Relaxed structures from a DFT study of gaseous Ta(GeH3)Cl4; name: tetrachloro(germyl)tantalum

They can include metastable forms and fragments. An ion may have rearranged or come apart. Learned potentials proposed many of the starting structures.

The neutral form of Ta(GeH3)Cl4 (4 Cl, 1 Ge, 3 H and 1 Ta atoms, singlet), relaxed in ωB97X-D3(BJ):
9
pbc="F F F"
Ta 0.567 0.131 1.057
Ge -0.663 -0.207 -1.258
H -1.886 0.722 -1.223
H -1.132 -1.64 -1.533
H 0.266 0.248 -2.391
Cl -0.691 0.902 2.782
Cl 2.789 -0.314 1.098
Cl -0.067 -2.055 1.362
Cl 0.816 2.212 0.105

The cation of Ta(GeH3)Cl4 (4 Cl, 1 Ge, 3 H and 1 Ta atoms, charge +1, doublet), relaxed in ωB97X-D3(BJ):
9
pbc="F F F"
Ta 0.648 -0.219 1.839
Ge -0.598 0.322 -1.91
H -1.969 0.462 -1.28
H -0.068 -1.076 -2.152
H -0.2 1.385 -2.918
Cl -0.296 0.97 3.466
Cl 2.558 -1.281 2.253
Cl -0.863 -1.629 0.888
Cl 0.788 1.065 -0.187

The anion of Ta(GeH3)Cl4 (4 Cl, 1 Ge, 3 H and 1 Ta atoms, charge -1, doublet), relaxed in ωB97X-D3(BJ):
9
pbc="F F F"
Ta 0.557 0.143 1.045
Ge -0.625 -0.194 -1.26
H -2.068 0.372 -1.181
H -0.814 -1.655 -1.741
H 0.008 0.54 -2.468
Cl -0.894 1.068 2.618
Cl 2.771 -0.563 0.942
Cl -0.136 -2.06 1.707
Cl 1.201 2.348 0.338

The neutral form of Ta(GeH3)Cl3 (3 Cl, 1 Ge, 3 H and 1 Ta atoms, doublet), relaxed in ωB97X-D3(BJ):
8
pbc="F F F"
Ta -0.405 -0.189 1.271
Ge 0.432 0.091 -1.177
H 1.383 -1.022 -1.649
H -0.769 0.117 -2.138
H 1.175 1.43 -1.321
Cl -1.774 1.594 1.669
Cl 1.58 0.061 2.337
Cl -1.622 -2.083 1.007

The cation of Ta(GeH3)Cl3 (3 Cl, 1 Ge, 3 H and 1 Ta atoms, charge +1, singlet), relaxed in ωB97X-D3(BJ):
8
pbc="F F F"
Ta -0.374 -0.213 1.242
Ge 0.374 0.212 -1.242
H 1.271 -0.969 -1.601
H -0.922 0.255 -2.046
H 1.113 1.547 -1.212
Cl -1.66 1.545 1.572
Cl 1.582 -0.216 2.255
Cl -1.385 -2.16 1.032

The anion of Ta(GeH3)Cl3 (3 Cl, 1 Ge, 3 H and 1 Ta atoms, charge -1, triplet), relaxed in ωB97X-D3(BJ):
8
pbc="F F F"
Ta 0.132 -1.285 0.357
Ge -0.119 1.207 -0.334
H 1.079 1.843 -1.113
H -0.325 2.236 0.825
H -1.32 1.547 -1.275
Cl 2.026 -1.346 1.77
Cl 0.431 -2.434 -1.688
Cl -1.903 -1.768 1.459
